Relaxed point defects in ZrO2 (Pca21)

Each is one defect in a periodic cell, named by the atoms that it adds and removes. Nearby atoms may have rearranged, and its site needn't be the most stable one. Unless it was free, the lattice is the bulk crystal's, which may come from another functional.

Cr in place of one Zr atom (CrO64Zr31, charge -2, atomic moments summing to 3.5 μB), loosely relaxed in r2SCAN:
96
Lattice="10.5737 0 0 5.2868 -10.1458 0 5.2868 0 -10.1966" pbc="T T T"
Cr 10.813 -8.826 -10.059
O 19.899 -9.908 -8.98
O 14.625 -9.959 -8.941
O 11.995 -5.262 -8.909
O 17.277 -5.269 -8.908
O 9.345 -4.855 -8.916
O 14.638 -4.878 -8.912
O 11.975 -0.198 -8.949
O 6.69 -0.145 -8.945
O 16.567 -7.963 -8.373
O 13.929 -7.262 -8.377
O 5.992 -2.865 -8.379
O 11.285 -2.885 -8.376
O 8.625 -2.177 -8.354
O 13.927 -2.173 -8.369
O 8.626 -7.221 -8.326
O 11.302 -7.932 -8.052
Zr 13.036 -8.954 -7.65
Zr 18.363 -8.972 -7.709
Zr 15.701 -6.255 -7.657
Zr 7.754 -3.882 -7.656
Zr 13.062 -3.882 -7.651
Zr 10.403 -1.179 -7.682
Zr 5.124 -1.112 -7.732
Zr 10.398 -6.238 -7.607
O 14.457 -9.961 -6.396
O 9.173 -9.935 -6.4
O 6.492 -5.255 -6.361
O 14.434 -4.878 -6.365
O 6.521 -0.209 -6.38
O 11.817 -0.194 -6.418
O 11.798 -5.251 -6.344
O 9.132 -4.873 -6.348
O 7.243 -7.959 -5.845
O 15.167 -7.256 -5.833
O 7.227 -2.89 -5.816
O 12.516 -2.878 -5.82
O 4.588 -2.179 -5.844
O 9.884 -2.188 -5.842
O 12.58 -8.007 -5.695
O 9.882 -7.22 -5.73
Zr 10.756 -8.953 -5.119
Zr 16.041 -8.973 -5.145
Zr 8.079 -6.27 -5.076
Zr 13.399 -6.256 -5.077
Zr 5.443 -3.876 -5.095
Zr 10.739 -3.875 -5.075
Zr 8.106 -1.186 -5.118
Zr 13.403 -1.173 -5.131
O 14.654 -9.952 -3.868
O 11.995 -0.173 -3.883
O 9.357 -9.962 -3.843
O 12.011 -5.262 -3.807
O 6.731 -5.246 -3.807
O 9.372 -4.898 -3.807
O 14.663 -4.905 -3.804
O 6.716 -0.204 -3.829
O 5.993 -7.952 -3.324
O 5.991 -2.877 -3.272
O 11.284 -2.889 -3.256
O 3.351 -2.2 -3.298
O 8.653 -2.225 -3.329
O 11.257 -7.98 -3.248
O 8.614 -7.265 -3.237
O 13.918 -7.258 -3.247
Zr 13.064 -8.982 -2.559
Zr 5.118 -1.174 -2.566
Zr 7.713 -8.987 -2.527
Zr 5.121 -6.313 -2.488
Zr 10.403 -6.277 -2.548
Zr 7.775 -3.882 -2.549
Zr 13.057 -3.89 -2.538
Zr 10.418 -1.146 -2.529
O 14.327 -10.1 -1.393
O 1.346 -0.35 -1.37
O 9.168 -9.932 -1.283
O 11.789 -5.286 -1.27
O 6.497 -5.249 -1.26
O 3.862 -4.884 -1.264
O 9.134 -4.898 -1.267
O 6.464 -0.186 -1.283
O 7.187 -7.956 -0.73
O 12.502 -7.979 -0.712
O 4.556 -7.265 -0.705
O 9.86 -7.254 -0.709
O 1.963 -2.942 -0.684
O 7.213 -2.872 -0.735
O 4.562 -2.188 -0.738
O 9.869 -2.227 -0.729
Zr 10.723 -8.966 -0.021
Zr 8.065 -6.282 -0.011
Zr 13.417 -6.293 -0.002
Zr 5.441 -3.884 -0.01
Zr 10.745 -3.903 -0.003
Zr 2.771 -1.156 -0.033
Zr 8.104 -1.161 -0.027

Cr in place of one Zr atom (CrO64Zr31, charge -4, atomic moments summing to 2 μB), loosely relaxed in r2SCAN:
96
Lattice="10.5737 0 0 5.2868 -10.1458 0 5.2868 0 -10.1966" pbc="T T T"
Zr 13.365 -6.296 -10.168
Zr 18.712 -6.3 -10.194
Zr 16.039 -3.885 -10.189
Cr 11.396 -8.925 -10.044
O 14.637 -9.995 -8.918
O 19.811 -9.996 -8.892
O 11.979 -5.268 -8.911
O 17.282 -5.268 -8.897
O 9.352 -4.877 -8.9
O 14.637 -4.867 -8.901
O 6.61 -0.347 -8.851
O 11.935 -0.215 -8.941
O 16.558 -7.976 -8.363
O 11.28 -2.902 -8.36
O 8.639 -2.218 -8.377
O 13.911 -2.237 -8.363
O 11.279 -7.935 -8.31
O 8.605 -7.228 -8.318
O 13.943 -7.201 -8.321
O 5.972 -2.925 -8.342
Zr 13.025 -8.973 -7.722
Zr 18.365 -8.996 -7.708
Zr 15.705 -6.253 -7.655
Zr 5.07 -1.163 -7.676
Zr 10.397 -1.206 -7.665
Zr 10.403 -6.267 -7.648
Zr 7.748 -3.884 -7.636
Zr 13.056 -3.921 -7.649
O 14.461 -9.978 -6.399
O 9.168 -9.945 -6.355
O 6.501 -0.182 -6.352
O 11.832 -0.228 -6.41
O 6.5 -5.283 -6.33
O 11.791 -5.272 -6.349
O 9.142 -4.881 -6.343
O 14.439 -4.884 -6.337
O 7.247 -7.977 -5.857
O 12.519 -7.949 -5.779
O 9.885 -7.257 -5.817
O 15.157 -7.276 -5.847
O 7.225 -2.885 -5.809
O 12.507 -2.9 -5.824
O 4.58 -2.206 -5.804
O 9.869 -2.207 -5.837
Zr 16.034 -8.987 -5.182
Zr 10.756 -8.952 -5.098
Zr 8.09 -6.273 -5.098
Zr 13.418 -6.275 -5.065
Zr 10.742 -3.889 -5.078
Zr 8.096 -1.17 -5.117
Zr 13.4 -1.206 -5.114
Zr 5.454 -3.908 -5.05
O 14.662 -9.955 -3.867
O 11.99 -0.211 -3.859
O 9.357 -9.98 -3.835
O 12.021 -5.265 -3.8
O 6.789 -5.234 -3.792
O 9.387 -4.889 -3.797
O 14.696 -4.935 -3.771
O 6.726 -0.187 -3.813
O 5.996 -7.947 -3.448
O 11.275 -7.96 -3.253
O 8.688 -7.293 -3.342
O 13.935 -7.282 -3.253
O 5.997 -2.861 -3.269
O 11.271 -2.874 -3.27
O 3.344 -2.215 -3.299
O 8.649 -2.202 -3.316
Zr 7.731 -8.959 -2.619
Zr 13.064 -8.978 -2.537
Zr 10.402 -6.257 -2.531
Zr 7.776 -3.862 -2.523
Zr 13.059 -3.895 -2.527
Zr 5.101 -1.174 -2.536
Zr 10.405 -1.142 -2.517
Zr 5.191 -6.396 -2.392
O 14.303 -10.109 -1.393
O 9.153 -9.837 -1.274
O 6.464 -5.138 -1.256
O 9.131 -4.892 -1.255
O 6.454 -0.17 -1.268
O 1.235 -0.118 -1.295
O 11.802 -5.283 -1.249
O 3.845 -4.844 -1.23
O 7.071 -7.645 -1.12
O 12.481 -7.972 -0.71
O 4.52 -7.246 -0.711
O 9.855 -7.238 -0.699
O 1.908 -2.858 -0.738
O 7.197 -2.833 -0.721
O 9.857 -2.218 -0.728
O 4.553 -2.145 -0.73
Zr 10.707 -8.973 -0.012
Zr 5.419 -3.849 -0.002
Zr 2.776 -1.108 -0.007
Zr 8.103 -1.137 -0.001

Cr in place of one Zr atom (CrO64Zr31, charge -3, atomic moments summing to 2.7 μB), loosely relaxed in r2SCAN:
96
Lattice="10.5737 0 0 5.2868 -10.1458 0 5.2868 0 -10.1966" pbc="T T T"
Cr 10.812 -8.817 -10.058
O 19.895 -9.904 -8.992
O 14.624 -9.959 -8.944
O 11.988 -5.276 -8.894
O 17.278 -5.27 -8.896
O 9.343 -4.855 -8.92
O 14.633 -4.876 -8.914
O 11.974 -0.204 -8.948
O 6.69 -0.133 -8.946
O 16.563 -7.965 -8.373
O 13.925 -7.261 -8.376
O 5.989 -2.862 -8.378
O 11.283 -2.889 -8.383
O 8.618 -2.171 -8.353
O 13.928 -2.168 -8.381
O 8.626 -7.223 -8.325
O 11.293 -7.941 -8.032
Zr 18.356 -8.969 -7.708
Zr 15.703 -6.245 -7.657
Zr 13.06 -3.874 -7.658
Zr 10.403 -1.182 -7.68
Zr 5.124 -1.104 -7.738
Zr 13.037 -8.951 -7.647
Zr 10.394 -6.234 -7.604
Zr 7.754 -3.881 -7.648
O 14.468 -9.952 -6.399
O 9.178 -9.932 -6.409
O 14.437 -4.876 -6.367
O 6.528 -0.215 -6.379
O 11.825 -0.199 -6.415
O 6.504 -5.281 -6.34
O 11.802 -5.25 -6.336
O 9.138 -4.877 -6.349
O 4.584 -2.178 -5.853
O 7.243 -7.962 -5.846
O 15.167 -7.256 -5.839
O 7.227 -2.893 -5.819
O 12.514 -2.872 -5.83
O 9.881 -2.191 -5.85
O 12.584 -8.009 -5.692
O 9.883 -7.22 -5.718
Zr 10.758 -8.954 -5.114
Zr 16.045 -8.97 -5.15
Zr 8.079 -6.269 -5.067
Zr 13.4 -6.25 -5.082
Zr 5.451 -3.87 -5.096
Zr 10.742 -3.874 -5.074
Zr 8.106 -1.18 -5.123
Zr 13.406 -1.168 -5.133
O 9.352 -9.963 -3.851
O 14.645 -9.943 -3.877
O 11.993 -0.17 -3.888
O 12.001 -5.281 -3.794
O 6.728 -5.244 -3.793
O 9.368 -4.892 -3.807
O 14.656 -4.905 -3.812
O 6.71 -0.212 -3.825
O 5.989 -7.948 -3.327
O 5.988 -2.882 -3.271
O 11.285 -2.888 -3.267
O 3.347 -2.198 -3.298
O 8.649 -2.22 -3.34
O 11.254 -7.988 -3.244
O 8.61 -7.262 -3.222
O 13.916 -7.255 -3.249
Zr 13.061 -8.978 -2.562
Zr 5.114 -1.175 -2.567
Zr 7.705 -8.989 -2.515
Zr 5.122 -6.302 -2.496
Zr 10.402 -6.273 -2.546
Zr 7.777 -3.87 -2.547
Zr 13.052 -3.889 -2.538
Zr 10.418 -1.141 -2.537
O 14.33 -10.095 -1.4
O 1.358 -0.376 -1.371
O 9.181 -9.928 -1.285
O 11.796 -5.3 -1.253
O 3.867 -4.889 -1.266
O 9.14 -4.894 -1.268
O 6.469 -0.189 -1.279
O 6.505 -5.264 -1.245
O 9.86 -2.234 -0.751
O 7.182 -7.963 -0.723
O 12.505 -7.982 -0.71
O 4.551 -7.269 -0.714
O 9.863 -7.256 -0.705
O 1.96 -2.948 -0.687
O 7.213 -2.874 -0.736
O 4.562 -2.189 -0.735
Zr 10.725 -8.965 -0.02
Zr 8.07 -6.277 -0.013
Zr 13.415 -6.287 -0.003
Zr 5.444 -3.886 -0.008
Zr 10.752 -3.895 -0.003
Zr 2.775 -1.158 -0.03
Zr 8.105 -1.154 -0.036

Cr in place of one Zr atom (CrO128Zr63, atomic moments summing to 1.8 μB), relaxed in r2SCAN:
192
Lattice="0 10.1458 10.1966 0 10.1458 -10.1966 -10.5737 10.1458 0" pbc="T T T"
O -1.153 10.409 -9.041
O -3.851 15.024 -8.924
O -6.504 15.405 -8.912
O -9.134 20.172 -8.923
O -7.23 18.114 -8.368
O -1.94 13.06 -8.327
Zr -0.165 9.026 -7.727
Zr -2.786 11.328 -7.683
Zr -5.453 14.031 -7.643
Zr -8.099 16.407 -7.641
O -1.414 10.34 -6.415
O -4.075 15.031 -6.371
O -6.724 15.399 -6.363
O -9.352 20.106 -6.385
O -8.662 22.504 -5.863
O -0.706 7.965 -5.844
O -3.351 12.328 -5.83
O -5.999 13.025 -5.815
O -0.706 13.02 -5.832
O -8.641 17.4 -5.814
O -3.362 17.411 -5.84
O -6.002 18.096 -5.827
Zr -2.472 8.961 -5.124
Zr -5.122 11.32 -5.101
Zr -7.778 14.029 -5.091
Zr -2.487 14.02 -5.104
Zr -10.431 16.423 -5.1
Zr -5.128 16.399 -5.101
Zr -7.775 19.102 -5.106
Zr -10.413 21.468 -5.111
O -1.204 5.247 -3.796
O -3.862 9.947 -3.824
O -6.504 10.335 -3.807
O -1.224 10.323 -3.842
O -9.157 15.021 -3.803
O -3.861 15.028 -3.821
O -6.508 15.399 -3.817
O -1.217 15.384 -3.817
O -9.155 20.101 -3.826
O -3.869 20.088 -3.823
O -6.514 20.474 -3.817
O -9.151 25.175 -3.812
O -1.937 7.932 -3.296
O -4.582 12.335 -3.276
O -7.239 13.027 -3.252
O -1.938 13.013 -3.279
O -9.867 17.405 -3.272
O -4.587 17.404 -3.279
O -7.235 18.092 -3.28
O -1.922 18.066 -3.326
O -9.873 22.478 -3.287
O -7.237 23.169 -3.283
Zr -0.137 3.863 -2.551
Zr -0.178 8.952 -2.564
Zr -2.816 11.323 -2.56
Zr -5.456 14.029 -2.552
Zr -0.169 14.028 -2.551
Zr -8.095 16.4 -2.551
Zr -2.807 16.405 -2.557
Zr -5.463 19.102 -2.55
Zr -8.103 21.473 -2.553
Zr -2.796 6.236 -2.53
Zr -5.459 8.95 -2.549
Zr -8.127 11.345 -2.506
O -1.61 20.305 -1.402
O -4.093 9.959 -1.269
O -6.761 10.307 -1.258
O -1.443 10.313 -1.282
O -4.082 15.022 -1.266
O -6.718 15.403 -1.265
O -1.442 15.392 -1.267
O -9.385 20.096 -1.268
O -4.162 20.125 -1.266
O -6.761 20.469 -1.263
O -9.367 25.189 -1.262
O -1.427 5.122 -1.241
O -9.369 15.013 -1.25
O -0.735 7.908 -0.758
O -3.372 17.418 -0.751
O -8.666 27.61 -0.764
O -3.347 7.245 -0.722
O -6.001 7.954 -0.712
O -8.655 12.346 -0.666
O -3.36 12.334 -0.728
O -6.018 13.009 -0.732
O -0.72 13.021 -0.727
O -8.649 17.398 -0.725
O -6.02 18.09 -0.726
O -0.732 18.066 -0.724
O -8.656 22.49 -0.732
O -3.356 22.473 -0.723
O -6.014 23.173 -0.737
O -0.627 2.624 -0.641
Zr -2.501 3.833 0.041
Zr -5.135 6.253 -0.008
Zr -7.791 8.969 0.022
Zr -2.49 8.954 -0.009
Zr -5.128 11.331 0.003
Zr -7.762 14.049 0.018
Zr -2.492 14.033 0
Zr -10.413 16.396 0.009
Zr -5.122 16.407 -0.009
Zr -7.783 19.097 0.002
Zr -2.499 19.125 -0.014
Zr -10.42 21.475 -0.005
Zr -5.157 21.477 -0.001
Zr -7.779 24.185 -0.002
Zr -10.422 26.555 -0.001
Cr -10.226 11.459 0.118
O -1.201 5.252 1.293
O -3.855 9.956 1.278
O -6.488 10.335 1.291
O -1.22 10.325 1.265
O -9.142 15.035 1.299
O -3.852 15.046 1.286
O -6.497 15.412 1.287
O -1.216 15.419 1.291
O -9.15 20.109 1.288
O -3.86 20.118 1.275
O -6.506 20.474 1.285
O -9.147 25.186 1.29
O -9.858 12.332 1.747
O -4.58 7.256 1.822
O -1.929 7.947 1.808
O -4.575 12.347 1.817
O -7.216 13.04 1.836
O -1.933 13.03 1.825
O -9.858 17.418 1.813
O -4.567 17.423 1.815
O -7.219 18.102 1.832
O -1.929 18.14 1.836
O -9.866 22.485 1.824
O -4.568 22.498 1.812
O -7.217 23.164 1.816
O -9.845 27.594 1.799
Zr -2.803 6.256 2.547
Zr -5.437 8.954 2.549
Zr -0.164 8.965 2.543
Zr -2.806 11.331 2.544
Zr -0.158 3.899 2.564
Zr -8.06 11.332 2.553
Zr -5.44 14.045 2.557
Zr -0.164 14.036 2.554
Zr -8.091 16.415 2.565
Zr -2.798 16.423 2.554
Zr -5.444 19.11 2.552
Zr -8.092 21.476 2.552
O -1.43 5.251 3.831
O -4.072 9.966 3.825
O -6.713 10.33 3.833
O -1.426 10.332 3.809
O -9.368 15.048 3.843
O -4.071 15.038 3.838
O -6.715 15.408 3.836
O -1.436 15.403 3.843
O -4.059 20.104 3.819
O -6.71 20.479 3.834
O -9.37 25.186 3.838
O -9.356 20.099 3.85
O -0.716 7.947 4.342
O -3.353 12.338 4.378
O -6.007 13.022 4.369
O -0.713 13.022 4.378
O -8.639 17.416 4.388
O -3.358 17.415 4.371
O -5.995 18.104 4.381
O -8.639 22.484 4.364
Zr -2.477 8.959 5.089
Zr -5.13 11.328 5.1
Zr -7.775 14.041 5.097
Zr -2.48 14.029 5.113
Zr -10.425 16.423 5.122
Zr -5.122 16.408 5.108
Zr -7.768 19.118 5.116
Zr -10.415 21.47 5.097
O -1.214 10.33 6.344
O -3.85 15.033 6.388
O -6.505 15.4 6.378
O -9.145 20.091 6.443
O -4.598 12.344 6.908
O -9.876 17.413 6.93
O -4.572 17.395 6.942
O -7.211 18.088 6.914
O -9.855 22.491 6.894
O -1.92 13.019 6.957
Zr -2.823 11.311 7.64
Zr -5.457 14.034 7.644
Zr -8.111 16.41 7.639
Zr -0.198 8.994 7.696
O -4.087 15.023 8.932
O -6.733 15.411 8.931
O -9.512 20.267 9.032

Cr in place of one Zr atom (CrO128Zr63, charge -1, atomic moments summing to 2.7 μB), relaxed in r2SCAN:
192
Lattice="0 10.1458 10.1966 0 10.1458 -10.1966 -10.5737 10.1458 0" pbc="T T T"
O -1.172 10.389 -9.006
O -3.857 15.024 -8.925
O -6.503 15.409 -8.917
O -9.145 20.172 -8.937
O -7.24 18.121 -8.364
O -1.949 13.063 -8.318
Zr -0.167 9.012 -7.711
Zr -2.782 11.326 -7.683
Zr -5.445 14.033 -7.652
Zr -8.096 16.413 -7.642
O -1.413 10.339 -6.401
O -4.074 15.029 -6.371
O -6.721 15.398 -6.366
O -9.35 20.101 -6.385
O -0.704 7.958 -5.833
O -3.342 12.326 -5.821
O -5.992 13.026 -5.813
O -0.698 13.037 -5.799
O -8.64 17.398 -5.812
O -3.364 17.411 -5.841
O -6.002 18.095 -5.832
O -8.634 22.482 -5.812
Zr -2.467 8.958 -5.12
Zr -5.118 11.322 -5.106
Zr -7.779 14.029 -5.086
Zr -2.484 14.024 -5.101
Zr -10.426 16.403 -5.084
Zr -5.126 16.4 -5.103
Zr -7.775 19.101 -5.109
Zr -10.407 21.473 -5.112
O -1.208 5.235 -3.794
O -3.856 9.949 -3.826
O -6.501 10.328 -3.816
O -1.219 10.328 -3.838
O -9.14 15.03 -3.808
O -3.858 15.03 -3.821
O -6.499 15.398 -3.818
O -1.211 15.387 -3.814
O -9.152 20.1 -3.828
O -3.864 20.09 -3.823
O -6.511 20.475 -3.821
O -9.146 25.176 -3.81
O -1.933 7.94 -3.288
O -4.582 12.331 -3.275
O -1.941 13.021 -3.267
O -9.867 17.408 -3.268
O -4.587 17.404 -3.278
O -7.232 18.093 -3.282
O -1.926 18.062 -3.332
O -9.875 22.472 -3.271
O -7.234 23.174 -3.273
O -7.236 13.025 -3.246
Zr -5.45 8.952 -2.553
Zr -0.169 8.957 -2.562
Zr -2.81 11.323 -2.561
Zr -5.457 14.025 -2.55
Zr -8.096 16.393 -2.554
Zr -2.801 16.407 -2.557
Zr -5.462 19.102 -2.554
Zr -8.1 21.474 -2.557
Zr -0.165 3.817 -2.485
Zr -2.794 6.234 -2.544
Zr -8.135 11.316 -2.512
Zr -0.166 14.028 -2.55
O -1.569 20.325 -1.387
O -4.076 9.957 -1.274
O -6.715 10.328 -1.268
O -1.435 10.323 -1.283
O -9.353 15.026 -1.256
O -4.079 15.022 -1.267
O -6.717 15.4 -1.269
O -1.437 15.392 -1.268
O -9.374 20.102 -1.275
O -4.147 20.114 -1.267
O -6.749 20.471 -1.268
O -9.362 25.175 -1.264
O -1.425 5.217 -1.247
O -0.682 2.787 -0.675
O -3.351 7.259 -0.731
O -0.718 7.94 -0.737
O -6.001 7.953 -0.724
O -8.653 12.319 -0.662
O -3.355 12.333 -0.728
O -6.005 13.021 -0.719
O -0.714 13.024 -0.722
O -8.648 17.406 -0.728
O -3.365 17.413 -0.745
O -6.013 18.09 -0.727
O -0.718 18.065 -0.727
O -8.646 22.485 -0.727
O -3.367 22.464 -0.72
O -6.008 23.174 -0.732
O -8.636 27.557 -0.728
Zr -2.434 3.822 0.01
Zr -5.12 6.247 -0.014
Zr -7.795 8.98 -0.014
Zr -2.487 8.956 -0.009
Zr -5.126 11.327 -0.004
Zr -7.774 14.03 0.005
Zr -2.488 14.031 -0.004
Zr -10.412 16.396 0
Zr -5.123 16.402 -0.011
Zr -7.779 19.099 -0.005
Zr -2.482 19.127 -0.02
Zr -10.415 21.476 -0.01
Zr -5.144 21.478 -0.004
Zr -7.773 24.185 -0.005
Zr -10.413 26.553 -0.002
Cr -10.213 11.412 0.193
O -1.204 5.266 1.293
O -3.86 9.959 1.275
O -6.5 10.339 1.28
O -1.219 10.331 1.264
O -9.14 15.038 1.291
O -3.851 15.042 1.281
O -6.497 15.41 1.283
O -1.215 15.415 1.288
O -9.149 20.109 1.274
O -3.858 20.108 1.273
O -6.505 20.471 1.28
O -9.143 25.182 1.291
O -4.583 7.261 1.815
O -1.936 7.951 1.811
O -4.578 12.344 1.819
O -7.219 13.043 1.841
O -1.935 13.03 1.823
O -9.857 17.418 1.816
O -4.569 17.415 1.818
O -7.218 18.102 1.828
O -1.929 18.13 1.837
O -9.864 22.485 1.819
O -4.576 22.48 1.826
O -7.215 23.168 1.813
O -9.854 27.584 1.807
O -9.868 12.355 1.865
Zr -2.807 6.245 2.535
Zr -5.451 8.958 2.539
Zr -0.167 8.962 2.535
Zr -2.808 11.331 2.542
Zr -5.441 14.044 2.549
Zr -2.796 16.418 2.55
Zr -5.439 19.11 2.545
Zr -8.09 21.477 2.542
Zr -0.16 3.905 2.563
Zr -8.076 11.342 2.554
Zr -0.161 14.035 2.551
Zr -8.09 16.41 2.555
O -1.437 5.265 3.84
O -4.075 9.963 3.822
O -6.711 10.332 3.83
O -1.427 10.329 3.806
O -9.359 15.045 3.844
O -4.068 15.037 3.83
O -6.712 15.409 3.832
O -1.431 15.404 3.84
O -9.353 20.102 3.82
O -4.056 20.101 3.818
O -6.706 20.481 3.825
O -9.37 25.183 3.837
O -0.707 7.952 4.346
O -3.353 12.336 4.371
O -5.998 13.028 4.371
O -0.712 13.018 4.364
O -8.635 17.414 4.383
O -3.352 17.41 4.371
O -5.99 18.102 4.373
O -8.637 22.486 4.356
Zr -2.475 8.955 5.088
Zr -5.126 11.329 5.096
Zr -7.767 14.041 5.102
Zr -2.472 14.028 5.109
Zr -10.42 16.421 5.119
Zr -5.12 16.405 5.1
Zr -7.763 19.117 5.1
Zr -10.411 21.465 5.086
O -1.212 10.331 6.341
O -3.855 15.03 6.375
O -6.5 15.403 6.377
O -9.144 20.104 6.376
O -4.598 12.336 6.912
O -1.941 13.014 6.931
O -9.867 17.411 6.934
O -4.573 17.398 6.928
O -7.217 18.095 6.917
O -9.857 22.48 6.895
Zr -5.446 14.032 7.643
Zr -8.101 16.41 7.648
Zr -0.171 9.002 7.682
Zr -2.809 11.307 7.65
O -4.071 15.023 8.919
O -6.718 15.403 8.927
O -9.386 20.122 8.939

Cr in place of one Zr atom (CrO128Zr63, charge +1, atomic moments summing to 0.9 μB), relaxed in r2SCAN:
192
Lattice="0 10.1458 10.1966 0 10.1458 -10.1966 -10.5737 10.1458 0" pbc="T T T"
O -1.085 10.385 -9.07
O -3.87 15.035 -8.906
O -6.505 15.394 -8.906
O -7.213 18.1 -8.373
O -1.928 13.05 -8.349
Zr -0.145 9.015 -7.726
Zr -2.779 11.33 -7.677
Zr -5.458 14.024 -7.631
Zr -8.093 16.394 -7.645
O -1.409 10.334 -6.427
O -4.075 15.026 -6.363
O -6.721 15.392 -6.358
O -9.339 20.101 -6.381
O -8.658 22.497 -5.857
O -0.704 7.968 -5.849
O -3.354 12.322 -5.841
O -6 13.017 -5.808
O -0.71 13.008 -5.838
O -8.636 17.399 -5.82
O -3.362 17.408 -5.835
O -5.997 18.09 -5.822
Zr -2.473 8.959 -5.128
Zr -5.119 11.309 -5.102
Zr -7.77 14.02 -5.095
Zr -2.489 14.014 -5.1
Zr -10.421 16.434 -5.125
Zr -5.128 16.393 -5.092
Zr -7.769 19.098 -5.103
Zr -10.407 21.458 -5.11
O -1.215 5.275 -3.822
O -3.866 9.939 -3.826
O -6.513 10.338 -3.801
O -1.225 10.313 -3.847
O -9.164 15.02 -3.819
O -3.861 15.017 -3.815
O -6.511 15.383 -3.812
O -1.217 15.37 -3.818
O -9.154 20.085 -3.823
O -3.865 20.08 -3.822
O -6.509 20.463 -3.811
O -9.148 25.165 -3.811
O -1.942 7.926 -3.296
O -4.584 12.324 -3.277
O -1.939 12.999 -3.282
O -9.866 17.385 -3.269
O -4.585 17.394 -3.272
O -7.233 18.075 -3.278
O -1.912 18.051 -3.339
O -9.872 22.463 -3.285
O -7.231 23.158 -3.279
O -7.251 13.02 -3.234
Zr -0.135 3.92 -2.649
Zr -5.458 8.946 -2.552
Zr -0.177 8.939 -2.566
Zr -2.813 11.311 -2.556
Zr -8.088 16.394 -2.552
Zr -2.802 16.393 -2.556
Zr -2.8 6.235 -2.523
Zr -8.109 11.319 -2.519
Zr -5.452 14.018 -2.547
Zr -0.166 14.013 -2.548
Zr -5.458 19.095 -2.544
Zr -8.102 21.46 -2.55
O -1.636 20.266 -1.428
O -1.417 5.03 -1.251
O -4.09 9.944 -1.267
O -6.764 10.295 -1.255
O -1.439 10.291 -1.283
O -4.08 15.008 -1.26
O -6.71 15.399 -1.263
O -1.44 15.378 -1.267
O -9.384 20.07 -1.26
O -4.167 20.131 -1.262
O -6.765 20.455 -1.256
O -9.364 25.177 -1.263
O -9.369 14.914 -1.242
O -0.742 7.862 -0.772
O -3.37 17.413 -0.754
O -8.66 27.605 -0.768
O -3.34 7.222 -0.711
O -5.994 7.95 -0.716
O -3.361 12.324 -0.728
O -6.034 12.993 -0.729
O -0.721 13.004 -0.726
O -8.647 17.353 -0.723
O -0.729 18.048 -0.733
O -6.021 18.08 -0.725
O -8.65 22.474 -0.729
O -3.31 22.475 -0.725
O -5.999 23.164 -0.734
O -0.602 2.397 -0.547
O -8.624 12.253 -0.538
Zr -5.149 6.254 -0.002
Zr -7.776 8.947 0.033
Zr -2.486 8.941 -0.006
Zr -5.121 11.318 0.006
Zr -2.487 14.023 0.005
Zr -7.729 14.068 0.042
Zr -10.407 16.364 0.007
Zr -5.112 16.403 -0.008
Zr -7.782 19.077 0.005
Zr -2.492 19.111 -0.013
Zr -10.414 21.463 -0.002
Zr -5.152 21.469 0.006
Zr -7.776 24.17 -0.002
Zr -10.417 26.539 -0.003
Zr -2.572 3.87 0.076
Cr -10.151 11.455 0.13
O -1.215 5.244 1.285
O -3.846 9.95 1.278
O -9.105 10.019 1.282
O -6.474 10.328 1.299
O -1.213 10.311 1.263
O -9.144 15.017 1.306
O -3.849 15.04 1.292
O -6.497 15.398 1.283
O -1.21 15.41 1.288
O -9.14 20.098 1.293
O -3.835 20.124 1.278
O -6.494 20.46 1.286
O -9.142 25.172 1.288
O -4.575 7.257 1.822
O -1.926 7.945 1.812
O -9.856 12.31 1.767
O -4.568 12.34 1.816
O -1.926 13.022 1.834
O -9.861 17.404 1.798
O -4.559 17.421 1.81
O -7.217 18.088 1.836
O -1.916 18.138 1.837
O -9.863 22.472 1.833
O -4.552 22.51 1.8
O -7.213 23.153 1.824
O -9.832 27.586 1.794
O -7.208 13.039 1.85
Zr -0.154 8.957 2.544
Zr -2.798 11.322 2.543
Zr -2.79 16.421 2.549
Zr -0.163 3.902 2.577
Zr -2.802 6.269 2.564
Zr -5.426 8.95 2.557
Zr -8.038 11.328 2.569
Zr -5.43 14.034 2.565
Zr -0.158 14.028 2.553
Zr -8.094 16.407 2.572
Zr -5.438 19.099 2.553
Zr -8.09 21.466 2.557
O -1.429 5.24 3.828
O -4.061 9.962 3.826
O -6.7 10.324 3.841
O -1.412 10.333 3.81
O -9.369 15.042 3.848
O -4.064 15.034 3.845
O -6.71 15.403 3.836
O -1.431 15.399 3.833
O -4.055 20.099 3.818
O -6.706 20.47 3.837
O -9.359 25.18 3.831
O -9.353 20.093 3.859
O -0.717 7.936 4.333
O -3.347 12.333 4.377
O -5.998 13.015 4.375
O -0.697 13.032 4.404
O -8.641 17.413 4.38
O -3.356 17.409 4.37
O -5.991 18.098 4.384
O -8.635 22.472 4.384
Zr -2.469 8.959 5.087
Zr -5.124 11.321 5.105
Zr -7.77 14.034 5.1
Zr -2.486 14.027 5.103
Zr -10.424 16.415 5.128
Zr -5.12 16.401 5.112
Zr -7.767 19.106 5.115
Zr -10.413 21.468 5.106
O -1.209 10.323 6.34
O -3.846 15.024 6.398
O -6.502 15.393 6.38
O -9.141 20.086 6.452
O -4.587 12.338 6.911
O -9.869 17.407 6.926
O -7.203 18.081 6.911
O -9.852 22.486 6.95
O -1.896 13.019 6.952
O -4.565 17.386 6.95
Zr -2.818 11.308 7.629
Zr -5.458 14.026 7.644
Zr -8.107 16.4 7.638
Zr -0.205 8.976 7.696
O -4.097 15.02 8.948
O -6.734 15.402 8.935
O -9.527 20.274 9.048
